Relaxed crystal structures

BaF2 (P63/mmc), relaxed in PBE:
{"group": "P6_3/mmc", "cell": {"a": 4.415, "c": 6.283}, "sites": [["Ba", "2c", "1/3", "2/3", 0.25], ["F", "2a", 0, 0, 0], ["F", "2d", "1/3", "2/3", 0.75]]}

BaF2 (P-62m), relaxed in PBE:
{"group": "P-62m", "cell": {"a": 6.878, "c": 4.021}, "sites": [["Ba", "1b", 0, 0, 0.5], ["Ba", "2c", "1/3", "2/3", 0], ["F", "3f", 0.2578, 0, 0], ["F", "3g", 0.587, 0, 0.5]]}

BaF2 (P6222), relaxed in PBE:
{"group": "P6_222", "cell": {"a": 4.686, "c": 8.313}, "sites": [["Ba", "3d", 0.5, 0, 0.5], ["F", "6j", 0.173, 0.346, 0.5]]}

BaF2 (P63mc), relaxed in PBE:
{"group": "P6_3mc", "cell": {"a": 4.311, "c": 7.507}, "sites": [["Ba", "2b", "1/3", "2/3", 0], ["F", "2a", 0, 0, 0.1128], ["F", "2b", "1/3", "2/3", 0.3598]]}

BaF2 (Cmcm), relaxed in PBE:
{"group": "Cmcm", "cell": {"a": 3.839, "b": 14.772, "c": 4.016}, "sites": [["Ba", "4c", 0, 0.1354, 0.25], ["F", "4c", 0, 0.7521, 0.25], ["F", "4c", 0, 0.4175, 0.25]]}

BaF2 (P4/nmm), relaxed in PBE:
{"group": "P4/nmm", "origin": 1, "cell": {"a": 4.085, "c": 6.765}, "sites": [["Ba", "2c", 0, 0.5, 0.241], ["F", "2a", 0, 0, 0], ["F", "2c", 0, 0.5, 0.6313]]}

BaF2 (P31m), relaxed in PBE:
{"group": "P31m", "cell": {"a": 7.647, "c": 6.871}, "sites": [["Ba", "1a", 0, 0, 0.25], ["Ba", "2b", "1/3", "2/3", 0.2882], ["Ba", "3c", 0.3264, 0, 0.798], ["F", "1a", 0, 0, 0.6298], ["F", "2b", "1/3", "2/3", 0.8918], ["F", "3c", 0.3429, 0, 0.2109], ["F", "3c", 0.7472, 0, -0.0149], ["F", "3c", 0.5874, 0, 0.5259]]}

BaF2 (I4/mmm), relaxed in PBE:
{"group": "I4/mmm", "cell": {"a": 3.661, "c": 7.767}, "sites": [["Ba", "2a", 0, 0, 0], ["F", "4e", 0, 0, 0.3406]]}
